Relaxed structures: Pm-3m TaIr3(110) on F-43m ZnTe(110)

4 cells of TaIr3(110) on 3 of ZnTe(110), with [001] along [1-1-2]; the film is strained by −4.1% and −4.1% in the plane and +2.7% along its normal. The learned potential PET-MAD placed the film on the substrate, for up to three pairs of terminations. DFT then relaxed up to 6 Å on each side of the interface, with the rest of the substrate held and the rest of the film rigid, and the same atoms of each slab alone.

The interface (60 Ir, 20 Ta, 27 Te and 27 Zn atoms), relaxed in r2SCAN+rVV10:
134
Lattice="4.303 6.0853 0 -8.606 6.0853 0 0 0 46.08" pbc="T T F"
Te -2.155 4.4 7.045
Te 2.148 4.4 7.045
Te -2.155 10.485 7.045
Zn -4.308 5.62 7.774
Zn -0.005 5.62 7.774
Zn -4.308 11.705 7.774
Zn -2.153 3.059 9.306
Zn 2.15 3.059 9.306
Zn -2.153 9.144 9.306
Te -0.003 1.528 9.411
Te -4.306 7.613 9.411
Te -0.003 7.614 9.411
Te -2.151 4.547 11.514
Te 2.152 4.547 11.514
Te -2.151 10.633 11.514
Zn -4.302 6.075 11.558
Zn 0.001 6.075 11.558
Zn -4.302 12.16 11.558
Te 0 1.521 13.681
Zn -2.151 3.043 13.681
Zn 2.151 3.043 13.681
Te -4.303 7.607 13.681
Te 0 7.607 13.681
Zn -2.151 9.128 13.681
Zn 0 0 15.832
Te -6.454 4.564 15.832
Te -2.151 4.564 15.832
Te 2.151 4.564 15.832
Zn -4.303 6.085 15.832
Zn 0 6.085 15.832
Te 0 1.521 17.984
Zn -2.151 3.043 17.984
Zn 2.151 3.043 17.984
Te -4.303 7.607 17.984
Te 0 7.607 17.984
Zn -2.151 9.128 17.984
Zn -4.304 12.045 20.016
Te 2.112 4.557 20.093
Te -2.142 4.651 20.12
Zn -4.344 6.088 20.152
Zn 0.023 6.18 20.229
Te -2.142 10.577 20.158
Te -0.066 1.492 22.043
Zn -6.446 8.923 22.054
Zn -2.152 3.054 22.16
Zn -2.219 8.997 22.296
Te -4.311 7.451 22.4
Te 0.038 7.62 22.485
Te 2.256 4.274 24.236
Te -6.722 4.802 24.233
Zn -0.567 0.443 24.34
Te -1.621 3.942 24.889
Zn -5.318 6.977 24.946
Zn 0.686 6.917 25.033
Ir -1.34 1.573 26.43
Ir 0.777 4.545 26.41
Ir -7.763 6.131 26.421
Ir -5.655 9.129 26.44
Ir -3.522 3.065 26.523
Ir -5.603 4.556 26.51
Ir -1.409 6.105 26.493
Ir -3.482 7.596 26.574
Ir 2.953 5.369 27.822
Ta -5.648 6.841 27.837
Ta 0.798 6.847 27.773
Ta -3.508 9.907 27.759
Ir 0.802 2.283 27.861
Ta -1.353 3.821 27.881
Ir -3.503 5.327 27.926
Ir -1.335 8.373 27.908
Ir -1.349 1.528 29.309
Ir -3.498 3.045 29.326
Ir -5.655 4.576 29.325
Ir 0.811 4.583 29.264
Ir -7.806 6.09 29.294
Ir -1.342 6.104 29.319
Ir -3.493 7.632 29.32
Ir -5.642 9.146 29.269
Ta 0.809 2.295 30.625
Ta 2.956 5.33 30.641
Ir -1.338 3.814 30.691
Ta -3.498 5.334 30.655
Ir -5.652 6.86 30.696
Ir 0.807 6.851 30.7
Ta -1.347 8.379 30.673
Ir -3.505 9.9 30.687
Ir -1.346 1.532 32.094
Ir -3.498 3.053 32.096
Ir -5.649 4.574 32.094
Ir 0.805 4.574 32.094
Ir -7.801 6.095 32.096
Ir -1.347 6.095 32.096
Ir -3.498 7.617 32.094
Ir -5.65 9.138 32.096
Ir 0.805 2.293 33.506
Ta -1.346 3.813 33.505
Ir -3.498 5.335 33.506
Ir 2.956 5.335 33.506
Ta -5.649 6.856 33.505
Ta 0.806 6.856 33.505
Ir -1.347 8.378 33.506
Ta -3.497 9.899 33.505
Ir -1.35 1.534 34.911
Ir -3.495 3.05 34.911
Ir -5.653 4.576 34.911
Ir 0.801 4.576 34.911
Ir -7.798 6.093 34.911
Ir -1.344 6.093 34.911
Ir -3.502 7.619 34.911
Ir -5.647 9.136 34.911
Ta 0.804 2.291 36.335
Ir -1.347 3.813 36.348
Ta -3.499 5.333 36.335
Ta 2.956 5.333 36.335
Ir -5.65 6.855 36.348
Ir 0.805 6.855 36.348
Ta -1.347 8.376 36.335
Ir -3.498 9.898 36.348
Ir -1.356 1.535 37.769
Ir -3.49 3.045 37.768
Ir -5.659 4.578 37.769
Ir 0.795 4.578 37.769
Ir -7.793 6.088 37.768
Ir -1.339 6.088 37.768
Ir -3.507 7.621 37.769
Ir -5.642 9.131 37.768
Ta -1.347 3.81 39.043
Ta -5.65 6.853 39.043
Ta 0.804 6.853 39.043
Ta -3.499 9.895 39.043
Ir 0.806 2.289 39.054
Ir -3.497 5.332 39.054
Ir 2.958 5.332 39.054
Ir -1.345 8.374 39.054

The strained slab of Pm-3m TaIr3(110) alone (60 Ir and 20 Ta atoms), relaxed in r2SCAN+rVV10:
80
Lattice="4.303 6.0853 0 -8.606 6.0853 0 0 0 25.6" pbc="T T F"
Ir -1.363 1.51 6.519
Ir -3.491 3.014 6.519
Ir -5.666 4.552 6.519
Ir 0.788 4.552 6.519
Ir -7.794 6.057 6.519
Ir -1.339 6.057 6.519
Ir -3.514 7.595 6.519
Ir -5.642 9.1 6.519
Ta -1.351 3.783 7.8
Ta -5.654 6.826 7.8
Ta 0.8 6.826 7.8
Ta -3.503 9.869 7.8
Ir 0.8 2.262 7.866
Ir -3.503 5.305 7.866
Ir 2.952 5.305 7.866
Ir -1.351 8.347 7.866
Ir -1.349 1.5 9.292
Ir -3.504 3.024 9.292
Ir -5.652 4.542 9.292
Ir 0.802 4.542 9.292
Ir -7.808 6.067 9.292
Ir -1.353 6.066 9.292
Ir -3.501 7.585 9.292
Ir -5.656 9.109 9.292
Ta 0.801 2.262 10.656
Ir -1.351 3.783 10.68
Ta -3.502 5.304 10.656
Ta 2.952 5.304 10.656
Ir -5.654 6.826 10.68
Ir 0.8 6.826 10.68
Ta -1.351 8.347 10.656
Ir -3.503 9.869 10.68
Ir -1.351 1.501 12.077
Ir -3.503 3.022 12.08
Ir -5.653 4.544 12.077
Ir 0.801 4.544 12.077
Ir -7.806 6.065 12.08
Ir -1.351 6.065 12.08
Ir -3.502 7.586 12.077
Ir -5.654 9.107 12.08
Ir 0.801 2.262 13.489
Ta -1.35 3.783 13.489
Ir -3.502 5.305 13.489
Ir 2.952 5.305 13.489
Ta -5.653 6.825 13.489
Ta 0.801 6.825 13.489
Ir -1.351 8.348 13.489
Ta -3.502 9.868 13.489
Ir -1.355 1.503 14.895
Ir -3.5 3.02 14.894
Ir -5.657 4.546 14.895
Ir 0.797 4.546 14.895
Ir -7.803 6.062 14.894
Ir -1.348 6.062 14.894
Ir -3.506 7.588 14.895
Ir -5.651 9.105 14.894
Ta 0.8 2.26 16.318
Ir -1.351 3.782 16.332
Ta -3.503 5.303 16.318
Ta 2.951 5.303 16.318
Ir -5.654 6.825 16.332
Ir 0.8 6.825 16.332
Ta -1.352 8.346 16.318
Ir -3.503 9.868 16.332
Ir -1.36 1.505 17.752
Ir -3.494 3.015 17.751
Ir -5.663 4.547 17.752
Ir 0.791 4.548 17.752
Ir -7.797 6.057 17.751
Ir -1.343 6.057 17.751
Ir -3.512 7.59 17.752
Ir -5.646 9.1 17.751
Ir 0.802 2.258 19.037
Ta -1.352 3.779 19.026
Ir -3.501 5.301 19.037
Ir 2.953 5.301 19.037
Ta -5.655 6.822 19.026
Ta 0.8 6.822 19.026
Ir -1.35 8.344 19.037
Ta -3.503 9.865 19.026

The interface (60 Ir, 20 Ta, 27 Te and 27 Zn atoms), relaxed in r2SCAN+rVV10:
134
Lattice="4.303 6.0853 0 -8.606 6.0853 0 0 0 46.08" pbc="T T F"
Te -2.155 4.4 6.994
Te 2.148 4.4 6.994
Te -2.155 10.485 6.994
Zn -4.308 5.62 7.723
Zn -0.005 5.62 7.723
Zn -4.308 11.705 7.723
Zn -2.153 3.059 9.255
Zn 2.15 3.059 9.255
Zn -2.153 9.144 9.255
Te -0.003 1.528 9.36
Te -4.306 7.613 9.36
Te -0.003 7.614 9.36
Te -2.151 4.547 11.463
Te 2.152 4.547 11.463
Zn -4.302 6.075 11.507
Zn 0.001 6.075 11.507
Te -2.151 10.633 11.463
Zn -4.302 12.16 11.507
Te 0 1.521 13.63
Zn -2.151 3.043 13.63
Zn 2.151 3.043 13.63
Te -4.303 7.607 13.63
Te 0 7.607 13.63
Zn -2.151 9.128 13.63
Zn 0 0 15.781
Te -6.454 4.564 15.781
Te -2.151 4.564 15.781
Te 2.151 4.564 15.781
Zn -4.303 6.085 15.781
Zn 0 6.085 15.781
Te 0 1.521 17.933
Zn -2.151 3.043 17.933
Zn 2.151 3.043 17.933
Te -4.303 7.607 17.933
Te 0 7.607 17.933
Zn -2.151 9.128 17.933
Te -6.474 4.595 20.036
Zn -0.017 6.017 20.023
Zn 0.01 0.068 20.14
Te -2.186 4.54 20.078
Te 2.173 4.595 20.085
Zn -4.331 6.102 20.09
Zn -2.143 8.987 21.998
Zn -2.155 2.799 22.052
Te -0.026 7.473 22.183
Te -4.421 7.723 22.177
Zn 2.022 3.246 22.34
Te 0.068 1.467 22.393
Te -2.118 4.564 24.123
Te -1.735 10.286 24.235
Zn -4.285 6.202 24.262
Te 1.749 4.744 24.735
Zn -0.853 6.874 24.715
Zn -7.924 6.974 25.037
Ir -2.954 5.989 26.403
Ir -0.944 8.754 26.394
Ir 1.343 2.814 26.495
Ir 3.395 5.787 26.542
Ta -0.805 4.307 26.583
Ta 1.262 7.311 26.613
Ta -3.079 10.394 26.626
Ta -5.18 7.367 26.681
Ir -0.872 2.037 27.828
Ir -3.029 3.552 27.753
Ir -5.161 5.036 27.82
Ir -7.334 6.576 27.89
Ir 1.286 5.055 28.04
Ir -0.867 6.582 27.959
Ir -3.008 8.096 27.979
Ir -5.167 9.625 27.954
Ir 1.303 7.396 29.322
Ta 1.261 2.767 29.375
Ir -0.907 4.282 29.359
Ta -3.041 5.791 29.354
Ta 3.446 5.84 29.384
Ir -5.181 7.321 29.351
Ta -0.841 8.895 29.355
Ir -2.998 10.4 29.368
Ir -0.878 2.028 30.8
Ir -3.013 3.539 30.821
Ir -5.177 5.069 30.805
Ir 1.276 5.069 30.775
Ir -7.316 6.582 30.796
Ir -0.868 6.59 30.758
Ir -3.02 8.105 30.77
Ir -5.171 9.626 30.782
Ir 1.28 2.784 32.199
Ta -0.871 4.304 32.198
Ir -3.023 5.826 32.199
Ir 3.431 5.826 32.199
Ta -5.174 7.347 32.198
Ta 1.281 7.347 32.198
Ir -0.872 8.869 32.199
Ta -3.022 10.39 32.198
Ir -0.872 2.022 33.61
Ir -3.023 3.544 33.608
Ir -5.175 5.065 33.61
Ir 1.28 5.065 33.61
Ir -7.326 6.587 33.608
Ir -0.871 6.587 33.608
Ir -3.023 8.107 33.61
Ir -5.174 9.629 33.608
Ta 1.279 2.784 35.031
Ir -0.872 4.305 35.003
Ta -3.024 5.827 35.031
Ta 3.431 5.826 35.031
Ir -5.175 7.348 35.003
Ir 1.28 7.348 35.003
Ta -0.872 8.869 35.031
Ir -3.023 10.39 35.003
Ir -0.873 2.023 36.403
Ir -3.022 3.541 36.401
Ir -5.176 5.066 36.403
Ir 1.278 5.066 36.403
Ir -7.325 6.584 36.401
Ir -0.871 6.584 36.401
Ir -3.025 8.109 36.403
Ir -5.174 9.627 36.401
Ir 1.281 2.784 37.773
Ir -3.022 5.826 37.773
Ir 3.433 5.826 37.773
Ir -0.87 8.869 37.773
Ta -0.872 4.305 37.886
Ta -5.175 7.348 37.886
Ta 1.279 7.348 37.886
Ta -3.024 10.39 37.886
Ir -0.873 2.024 39.126
Ir -3.02 3.54 39.125
Ir -5.176 5.066 39.126
Ir 1.279 5.066 39.126
Ir -7.323 6.583 39.125
Ir -0.868 6.583 39.125
Ir -3.024 8.109 39.126
Ir -5.171 9.626 39.125

The strained slab of Pm-3m TaIr3(110) alone (60 Ir and 20 Ta atoms), relaxed in r2SCAN+rVV10:
80
Lattice="4.303 6.0853 0 -8.606 6.0853 0 0 0 25.6" pbc="T T F"
Ir 1.275 2.788 6.501
Ir -3.028 5.83 6.501
Ir 3.426 5.83 6.501
Ir -0.877 8.873 6.501
Ta -0.877 4.309 6.585
Ta -5.18 7.352 6.585
Ta 1.275 7.352 6.585
Ta -3.028 10.394 6.585
Ir -0.875 2.026 7.767
Ir -3.03 3.55 7.768
Ir -5.178 5.069 7.767
Ir 1.276 5.069 7.767
Ir -7.333 6.592 7.768
Ir -0.878 6.592 7.768
Ir -3.027 8.111 7.767
Ir -5.181 9.635 7.768
Ir -0.877 4.309 9.232
Ir -5.18 7.352 9.232
Ir 1.275 7.352 9.232
Ir -3.028 10.395 9.232
Ta 1.275 2.788 9.298
Ta -3.028 5.83 9.298
Ta 3.426 5.83 9.299
Ta -0.877 8.873 9.298
Ir -0.882 2.031 10.689
Ir -3.022 3.544 10.69
Ir -5.185 5.074 10.689
Ir 1.269 5.074 10.69
Ir -7.325 6.587 10.69
Ir -0.871 6.587 10.69
Ir -3.034 8.116 10.69
Ir -5.174 9.63 10.69
Ir 1.275 2.788 12.111
Ta -0.876 4.309 12.111
Ir -3.028 5.831 12.111
Ir 3.426 5.831 12.111
Ta -5.179 7.351 12.111
Ta 1.275 7.351 12.111
Ir -0.877 8.873 12.111
Ta -3.027 10.394 12.111
Ir -0.877 2.027 13.522
Ir -3.028 3.548 13.52
Ir -5.18 5.069 13.522
Ir 1.274 5.069 13.522
Ir -7.331 6.591 13.52
Ir -0.876 6.591 13.52
Ir -3.028 8.112 13.522
Ir -5.179 9.634 13.52
Ta 1.274 2.788 14.943
Ir -0.877 4.309 14.915
Ta -3.029 5.831 14.943
Ta 3.426 5.831 14.943
Ir -5.18 7.352 14.915
Ir 1.274 7.352 14.915
Ta -0.877 8.873 14.943
Ir -3.029 10.395 14.915
Ir -0.879 2.028 16.315
Ir -3.027 3.546 16.314
Ir -5.181 5.07 16.315
Ir 1.273 5.07 16.315
Ir -7.33 6.588 16.314
Ir -0.876 6.588 16.314
Ir -3.03 8.113 16.315
Ir -5.179 9.631 16.314
Ir 1.276 2.788 17.686
Ir -3.027 5.831 17.686
Ir 3.427 5.831 17.686
Ir -0.876 8.873 17.686
Ta -0.877 4.309 17.798
Ta -5.18 7.352 17.798
Ta 1.274 7.352 17.798
Ta -3.029 10.395 17.798
Ir -0.878 2.028 19.038
Ir -3.025 3.545 19.037
Ir -5.181 5.071 19.038
Ir 1.274 5.071 19.038
Ir -7.328 6.587 19.037
Ir -0.874 6.587 19.037
Ir -3.029 8.114 19.038
Ir -5.176 9.63 19.037
